Relaxed structures: Fm-3m Pt(111) on R-3m Y2C(0001)

7 cells of Pt(111) on 4 of Y2C(0001), with [3-1-2] along [1-210]; the film is strained by −1.9% and −1.9% in the plane and +2.8% along its normal. The learned potential PET-MAD placed the film on the substrate, for up to three pairs of terminations. DFT then relaxed up to 6 Å on each side of the interface, with the rest of the substrate held and the rest of the film rigid, and the same atoms of each slab alone.

The interface (C8Pt42Y16), relaxed in r2SCAN+rVV10:
66
Lattice="7.2204 0 0 -3.6102 6.253 0 0 0 38.4" pbc="T T F"
Y 0.017 2.097 7.621
Y 3.627 2.097 7.621
Y -1.788 5.223 7.621
Y 1.822 5.223 7.621
C 1.82 1.056 8.915
C 5.43 1.056 8.915
C 0.014 4.183 8.915
C 3.625 4.183 8.915
Y 0.02 0.013 10.3
Y 3.63 0.013 10.3
Y -1.785 3.139 10.3
Y 1.825 3.139 10.3
Y 1.762 1.015 13.78
Y 5.392 1.017 13.787
Y -0.033 4.149 13.758
Y 3.574 4.159 13.782
C 1.767 3.111 15.01
C 5.387 3.103 15.006
C -0.039 6.23 15.011
C 3.571 6.231 15.082
Y 0.002 2.097 16.501
Y 3.569 2.075 16.454
Y -1.819 5.148 16.489
Y 1.713 5.184 16.512
Pt 1.906 2.515 18.828
Pt 4.491 3.407 18.831
Pt -0.152 4.266 18.782
Pt 3.964 0.668 18.871
Pt -2.239 6.119 19.048
Pt -0.714 1.588 19.108
Pt 2.447 5.169 19.16
Pt 2.421 1.03 21.343
Pt -1.704 4.588 21.334
Pt 4.974 1.913 21.366
Pt 0.356 2.818 21.351
Pt 2.945 3.679 21.376
Pt 0.854 5.478 21.375
Pt 7.063 0.132 21.455
Pt 5.498 0.44 23.726
Pt 0.866 1.338 23.718
Pt 3.44 2.221 23.692
Pt -1.204 3.123 23.689
Pt 1.374 4.008 23.703
Pt 3.961 4.899 23.722
Pt -0.686 5.797 23.691
Pt 3.961 0.742 26.015
Pt -0.68 1.635 26.015
Pt 1.898 2.529 26.015
Pt 4.477 3.422 26.015
Pt -0.165 4.315 26.015
Pt 2.414 5.208 26.015
Pt -2.228 6.102 26.015
Pt 7.058 0.144 28.332
Pt 2.416 1.037 28.332
Pt 4.995 1.931 28.332
Pt 0.353 2.824 28.332
Pt 2.932 3.717 28.332
Pt -1.71 4.61 28.332
Pt 0.869 5.504 28.332
Pt 5.508 0.44 30.69
Pt 0.866 1.333 30.69
Pt 3.445 2.227 30.69
Pt -1.197 3.12 30.69
Pt 1.382 4.013 30.69
Pt 3.96 4.907 30.69
Pt -0.681 5.8 30.69

The strained slab of Fm-3m Pt(111) alone (Pt42), relaxed in r2SCAN+rVV10:
42
Lattice="7.2204 0 0 -3.6102 6.253 0 0 0 25.6" pbc="T T F"
Pt 3.857 0.636 7.003
Pt -0.785 1.529 7.001
Pt 1.794 2.422 7.002
Pt 4.373 3.316 7.002
Pt -0.269 4.209 7.003
Pt 2.31 5.102 7.003
Pt -2.332 5.995 7.002
Pt 7.005 0.083 9.338
Pt 2.364 0.976 9.338
Pt 4.942 1.869 9.338
Pt 0.3 2.763 9.338
Pt 2.879 3.656 9.339
Pt -1.763 4.549 9.338
Pt 0.816 5.442 9.339
Pt 5.496 0.419 11.652
Pt 0.855 1.312 11.652
Pt 3.433 2.205 11.652
Pt -1.208 3.099 11.652
Pt 1.37 3.992 11.652
Pt 3.949 4.885 11.652
Pt -0.693 5.779 11.652
Pt 3.972 0.736 13.958
Pt -0.67 1.629 13.958
Pt 1.909 2.522 13.958
Pt 4.488 3.416 13.958
Pt -0.154 4.309 13.958
Pt 2.425 5.202 13.958
Pt -2.217 6.096 13.958
Pt 7.069 0.138 16.275
Pt 2.427 1.031 16.275
Pt 5.006 1.925 16.275
Pt 0.364 2.818 16.275
Pt 2.943 3.711 16.275
Pt -1.699 4.604 16.275
Pt 0.88 5.498 16.275
Pt 5.518 0.434 18.633
Pt 0.877 1.327 18.633
Pt 3.455 2.221 18.633
Pt -1.186 3.114 18.633
Pt 1.392 4.007 18.633
Pt 3.971 4.901 18.633
Pt -0.67 5.794 18.633
